Relaxed structures: P-3m1 La2O3(0001) on I4/mmm Li2CN2(213)

6 cells of La2O3(0001) on 2 of Li2CN2(213), with [1-210] along [1-20]; the film is strained by +4.2% and −2.6% in the plane and −0.8% along its normal. The learned potential PET-MAD placed the film on the substrate, for up to three pairs of terminations. DFT then relaxed up to 6 Å on each side of the interface, with the rest of the substrate held and the rest of the film rigid, and the same atoms of each slab alone.

The interface (26 C, 36 La, 52 Li, 52 N and 54 O atoms), relaxed in r2SCAN+rVV10:
220
Lattice="1.3047 8.0232 0 -10.1284 0 0 0 0 50.4" pbc="T T F"
N -8.11 3.147 7.524
N -3.046 3.147 7.524
Li -6.705 4.473 7.67
Li -1.641 4.473 7.67
C -9.196 3.245 8.04
C -4.132 3.245 8.04
Li -6.765 2.143 8.418
Li -1.701 2.143 8.418
N -5.248 3.351 8.581
N -0.184 3.351 8.581
N -6.808 6.058 8.87
N -1.743 6.058 8.87
Li -5.43 7.344 9.232
Li -0.365 7.344 9.232
C -7.875 6.221 9.432
C -2.81 6.221 9.432
Li -5.345 4.945 9.776
Li -0.28 4.945 9.776
N -8.95 6.385 10.01
N -3.886 6.385 10.01
N -6.786 1.079 10.153
N -1.722 1.079 10.153
Li -5.286 2.509 10.429
Li -0.222 2.509 10.429
C -7.829 1.257 10.778
C -2.765 1.257 10.778
Li -5.29 0.033 11.169
Li -0.226 0.033 11.169
N -8.869 1.434 11.397
N -3.805 1.434 11.397
N -5.462 4.144 11.669
N -0.398 4.144 11.669
Li -9.066 5.577 11.88
Li -4.002 5.577 11.88
C -6.521 4.336 12.252
C -1.457 4.336 12.252
Li -9.046 3.111 12.587
Li -3.981 3.111 12.587
N -7.584 4.527 12.833
N -2.519 4.527 12.833
N -4.159 7.265 13.052
N 0.905 7.265 13.052
Li -9.056 0.649 13.297
Li -3.991 0.649 13.297
C -5.219 7.437 13.652
C -0.155 7.437 13.652
Li -7.751 6.202 14.007
Li -2.687 6.202 14.007
N -6.279 7.609 14.252
N -1.215 7.609 14.252
N -9.223 2.323 14.471
N -4.159 2.323 14.471
Li -7.751 3.731 14.716
Li -2.687 3.731 14.716
C -5.219 2.496 15.071
C -0.155 2.496 15.071
Li -7.751 1.26 15.426
Li -2.687 1.26 15.426
N -6.279 2.668 15.671
N -1.215 2.668 15.671
N -7.918 5.405 15.89
N -2.854 5.405 15.89
Li -6.446 6.813 16.136
Li -1.382 6.813 16.136
C -8.978 5.578 16.49
C -3.914 5.578 16.49
Li -6.446 4.342 16.845
Li -1.382 4.342 16.845
N -4.974 5.75 17.091
N 0.09 5.75 17.091
N -7.918 0.464 17.309
N -2.854 0.464 17.309
Li -6.446 1.872 17.555
Li -1.382 1.872 17.555
C -8.978 0.636 17.909
C -3.914 0.636 17.909
Li -5.141 7.424 18.264
Li -0.077 7.424 18.264
N -4.974 0.809 18.51
N 0.09 0.809 18.51
N -6.614 3.546 18.728
N -1.549 3.546 18.728
Li -5.142 4.954 18.974
Li -0.077 4.954 18.974
C -7.674 3.719 19.329
C -2.609 3.719 19.329
Li -5.142 2.483 19.683
Li -0.077 2.483 19.683
N -8.734 3.891 19.929
N -3.669 3.891 19.929
N -5.351 6.63 20.143
N -0.211 6.625 20.139
Li -5.222 0.038 20.408
Li 1.296 8 20.399
C -1.301 6.81 20.669
C -6.385 6.749 20.791
Li -8.946 5.524 21.134
Li -3.853 5.58 21.065
N -2.387 7 21.21
N -7.423 6.872 21.438
N -0.102 1.623 21.569
N -5.336 1.743 21.601
Li -3.822 3.17 21.79
Li -8.777 3.041 21.856
C -1.159 1.981 22.084
Li -3.596 0.788 22.229
C -6.368 1.819 22.27
Li -8.839 0.524 22.594
N -2.216 2.331 22.594
N -7.405 1.884 22.932
N -3.953 4.764 22.944
N -9.155 4.699 23.012
Li -2.471 6.159 23.065
Li -7.501 5.891 23.214
C -5.065 4.648 23.462
C -0.046 4.957 23.638
N -6.158 4.556 24.004
N -3.593 0.178 24.062
Li -2.507 3.812 24.054
N -1.069 5.222 24.274
C -3.401 7.79 24.343
Li -2.281 1.545 24.416
Li -7.896 3.661 24.355
Li -6.959 0.842 24.621
N -4.477 7.318 24.649
N -7.434 7.374 24.782
C -8.56 7.872 24.887
N -0.845 0.343 24.999
Li -5.832 6.149 25.059
Li -1.086 7.039 25.054
O -2.611 2.88 25.945
O -8.852 4.052 26.207
O -6.334 1.602 26.301
La -4.798 3.315 26.928
O -5.489 5.598 26.858
O -1.752 6.942 26.913
La -1.089 4.593 26.979
La -7.785 5.898 27.225
La -4.094 7.499 27.185
La -1.821 0.893 27.326
La -8.337 2.035 27.347
O -9.78 0.149 27.672
O -4.055 1.446 28.395
O -0.51 2.766 28.44
O -6.916 3.599 28.604
O -3.127 4.793 28.691
O 0.402 5.779 28.685
O -5.893 7.837 28.771
La -2.446 2.818 30.133
La -5.263 5.4 30.083
La -1.673 6.575 30.07
La -8.197 7.991 30.105
La -5.97 1.399 30.168
La -8.953 4.056 30.179
O -1.675 0.502 30.481
O -3.847 7.197 30.734
O -8.245 1.835 30.753
O -4.638 3.26 30.849
O -7.487 5.861 30.755
O -1.036 4.532 30.906
O -9.538 0.014 32.583
O -5.945 1.351 32.583
O -2.351 2.688 32.583
O -8.886 4.026 32.583
O -5.292 5.363 32.583
O -1.699 6.7 32.583
La -1.639 0.514 33.226
La -8.174 1.851 33.226
La -4.58 3.189 33.226
La -0.987 4.526 33.226
La -7.522 5.863 33.226
La -3.928 7.2 33.226
O -3.782 0.919 34.706
O -0.188 2.256 34.706
O -6.723 3.594 34.706
O -3.13 4.931 34.706
O 0.464 6.268 34.706
O -6.071 7.605 34.706
La -5.925 1.326 36.184
La -2.332 2.663 36.184
La -8.867 4 36.184
La -5.273 5.337 36.184
La -1.679 6.675 36.184
La -8.214 8.012 36.184
O -1.62 0.488 36.829
O -8.155 1.825 36.829
O -4.561 3.163 36.829
O -0.968 4.5 36.829
O -7.503 5.837 36.829
O -3.909 7.174 36.829
O -5.909 1.316 38.593
O -2.315 2.653 38.593
O -8.85 3.991 38.593
O -5.256 5.328 38.593
O -1.663 6.665 38.593
O -8.198 8.002 38.593
La -1.606 0.475 39.255
La -8.141 1.812 39.255
La -4.547 3.149 39.255
La -0.953 4.486 39.255
La -7.488 5.823 39.255
La -3.895 7.161 39.255
O -3.714 0.859 40.732
O -0.12 2.196 40.732
O -6.655 3.533 40.732
O -3.061 4.871 40.732
O 0.532 6.208 40.732
O -6.003 7.545 40.732
La -5.747 1.123 42.279
La -2.154 2.461 42.279
La -8.688 3.798 42.279
La -5.095 5.135 42.279
La -1.501 6.472 42.279
La -8.036 7.809 42.279
O -1.45 0.297 42.876
O -7.985 1.635 42.876
O -4.391 2.972 42.876
O -0.798 4.309 42.876
O -7.332 5.646 42.876
O -3.739 6.983 42.876

The strained slab of P-3m1 La2O3(0001) alone (36 La and 54 O atoms), relaxed in r2SCAN+rVV10:
90
Lattice="1.3047 8.0232 0 -10.1284 0 0 0 0 30.24" pbc="T T F"
O -2.501 2.86 6.97
O -9.012 4.207 6.965
O -6.124 1.521 7.106
O -5.404 5.544 7.084
O -9.684 0.2 7.294
O -1.831 6.901 7.274
La -1.802 0.761 7.71
La -8.317 2.093 7.684
La -4.69 3.337 7.674
La -1.095 4.636 7.676
La -7.639 5.971 7.691
La -4.093 7.38 7.689
O -0.325 2.558 9.098
O -6.845 3.743 9.129
O -3.865 1.178 9.152
O -3.178 4.874 9.234
O 0.478 6.151 9.28
O -6.047 7.58 9.27
La -5.946 1.353 10.681
La -2.388 2.74 10.681
La -8.91 4.07 10.682
La -5.288 5.389 10.674
La -1.671 6.674 10.665
La -8.21 7.997 10.664
O -1.62 0.508 11.246
O -8.188 1.837 11.273
O -4.619 3.196 11.349
O -3.88 7.208 11.306
O -1.003 4.545 11.375
O -7.504 5.873 11.359
O -9.518 0.004 13.108
O -5.924 1.341 13.108
O -2.331 2.679 13.108
O -8.866 4.016 13.108
O -5.272 5.353 13.108
O -1.678 6.69 13.108
La -1.619 0.504 13.751
La -8.154 1.842 13.751
La -4.56 3.179 13.751
La -0.966 4.516 13.751
La -7.501 5.853 13.751
La -3.908 7.19 13.751
O -3.761 0.909 15.231
O -0.168 2.247 15.231
O -6.703 3.584 15.231
O -3.109 4.921 15.231
O 0.484 6.258 15.231
O -6.05 7.595 15.231
La -5.905 1.316 16.709
La -2.311 2.653 16.709
La -8.846 3.99 16.709
La -5.252 5.328 16.709
La -1.659 6.665 16.709
La -8.194 8.002 16.709
O -1.6 0.478 17.354
O -8.134 1.815 17.354
O -4.541 3.153 17.354
O -0.947 4.49 17.354
O -7.482 5.827 17.354
O -3.889 7.164 17.354
O -5.888 1.306 19.118
O -2.295 2.644 19.118
O -8.83 3.981 19.118
O -5.236 5.318 19.118
O -1.642 6.655 19.118
O -8.177 7.992 19.118
La -1.585 0.465 19.78
La -8.12 1.802 19.78
La -4.527 3.139 19.78
La -0.933 4.476 19.78
La -7.468 5.814 19.78
La -3.874 7.151 19.78
O -3.693 0.849 21.257
O -0.1 2.186 21.257
O -6.634 3.524 21.257
O -3.041 4.861 21.257
O 0.553 6.198 21.257
O -5.982 7.535 21.257
La -5.727 1.114 22.804
La -2.133 2.451 22.804
La -8.668 3.788 22.804
La -5.074 5.125 22.804
La -1.481 6.462 22.804
La -8.015 7.8 22.804
O -1.429 0.287 23.401
O -7.964 1.625 23.401
O -4.371 2.962 23.401
O -0.777 4.299 23.401
O -7.312 5.636 23.401
O -3.718 6.973 23.401
